Relaxed surfaces of V4SiC3 (P63/mmc)

Miller indices refer to the conventional cell with roughly a = 2.9 Å, c = 21.8 Å. A slab's termination, or an adsorbate's site, needn't be the most stable one. Unless it was free, the lattice is the bulk crystal's, which may come from another functional.

A (20-21) slab (54 C, 18 Si and 72 V atoms), relaxed in r2SCAN with the first 92 atoms held:
144
Lattice="2.9255 0 0 1.4628 43.5768 0 0 0 30.3682" pbc="T T F"
V 2.926 3.196 11.481
V 1.463 20.249 11.628
C 2.926 34.799 11.629
C 1.463 23.892 11.84
C 2.926 10.563 11.91
C 2.926 40.81 11.979
V 2.926 14.054 12.113
V 1.463 0.876 12.191
C 1.463 29.903 12.19
V 2.926 17.929 12.339
Si 1.463 5.085 12.437
V 1.463 33.547 12.402
C 2.926 21.42 12.542
Si 1.463 37.755 12.647
V 1.463 9.294 12.682
V 2.926 24.911 12.745
C 1.463 12.937 12.894
V 1.463 41.964 12.892
V 2.926 28.787 12.971
C 2.926 2.03 13.105
C 1.463 18.948 13.244
C 2.926 32.278 13.174
V 2.926 35.768 13.378
C 2.926 8.041 13.455
V 1.463 22.591 13.456
V 2.926 39.644 13.603
V 2.926 11.685 13.667
Si 1.463 26.8 13.701
C 2.926 43.135 13.807
Si 2.926 15.893 13.912
V 1.463 31.008 13.946
V 1.463 3.049 14.01
V 1.463 6.925 14.236
V 2.926 20.102 14.157
C 1.463 34.652 14.158
C 1.463 10.415 14.439
C 2.926 23.745 14.369
C 1.463 40.663 14.509
V 1.463 13.906 14.642
V 2.926 0.729 14.721
C 2.926 29.756 14.719
V 1.463 17.782 14.868
V 2.926 33.399 14.932
Si 2.926 4.938 14.966
C 1.463 21.273 15.071
V 2.926 9.146 15.211
Si 2.926 37.608 15.177
V 1.463 24.764 15.275
C 2.926 12.79 15.423
V 2.926 41.817 15.422
V 1.463 28.639 15.5
C 1.463 1.883 15.634
C 1.463 32.13 15.704
C 2.926 18.801 15.773
V 1.463 35.621 15.907
C 1.463 7.894 15.984
V 2.926 22.444 15.985
V 1.463 39.497 16.133
V 1.463 11.537 16.196
Si 2.926 26.652 16.23
C 1.463 42.988 16.336
Si 1.463 15.746 16.441
V 2.926 2.902 16.539
V 2.926 30.861 16.476
V 1.463 19.955 16.686
C 2.926 34.504 16.688
V 2.926 6.777 16.765
C 1.463 23.598 16.899
C 2.926 10.268 16.968
C 2.926 40.515 17.038
V 2.926 13.759 17.172
C 1.463 29.609 17.249
V 1.463 0.582 17.25
V 2.926 17.635 17.397
Si 1.463 4.79 17.495
V 1.463 33.252 17.461
C 2.926 21.126 17.601
V 1.463 8.999 17.74
Si 1.463 37.461 17.706
V 2.926 24.616 17.804
C 1.463 12.642 17.952
V 2.926 28.492 18.03
V 1.463 41.669 17.951
C 2.926 1.736 18.163
C 2.926 31.983 18.233
C 1.463 18.653 18.303
V 2.926 35.474 18.436
C 2.926 7.747 18.513
V 1.463 22.296 18.515
V 2.926 11.39 18.725
Si 1.463 26.505 18.76
C 2.926 42.84 18.865
V 2.926 18.226 7.538
Si 1.463 38.036 7.738
C 1.463 19.323 8.141
V 2.926 36.07 8.516
Si 2.926 16.039 8.572
V 2.926 39.897 8.742
C 1.463 34.87 9.042
V 2.926 20.404 9.253
C 1.463 41.028 9.4
V 1.463 14.228 9.756
V 1.463 18.057 9.836
C 1.463 21.618 9.98
V 2.926 33.706 10.01
Si 2.926 37.899 10.112
C 2.926 13.02 10.278
V 2.926 42.085 10.495
C 1.463 32.391 10.605
C 1.463 2.317 10.715
C 2.926 19.11 10.72
V 1.463 35.953 10.893
V 2.926 22.625 11.036
V 1.463 39.752 11.111
V 1.463 11.854 11.265
Si 1.463 16.067 11.307
C 1.463 43.273 11.255
V 2.926 31.268 11.532
V 1.463 2.795 19.031
V 1.463 30.706 18.959
V 2.926 19.886 19.077
V 1.463 6.605 19.259
C 1.463 34.421 19.279
C 2.926 23.465 19.482
V 2.926 0.477 19.643
C 1.463 10.204 19.587
C 2.926 29.472 19.761
V 2.926 33.023 19.87
Si 2.926 4.652 20.035
V 2.926 8.863 20.138
C 1.463 20.927 20.202
V 1.463 24.565 20.294
V 1.463 28.314 20.512
C 1.463 1.515 20.742
V 2.926 22.047 20.812
C 1.463 31.89 20.779
C 1.463 7.69 21.098
V 2.926 30.603 21.349
V 2.926 2.651 21.402
V 2.926 6.487 21.626
Si 2.926 26.222 21.607
C 1.463 29.415 22.335
Si 1.463 4.518 22.397
V 2.926 28.278 22.843
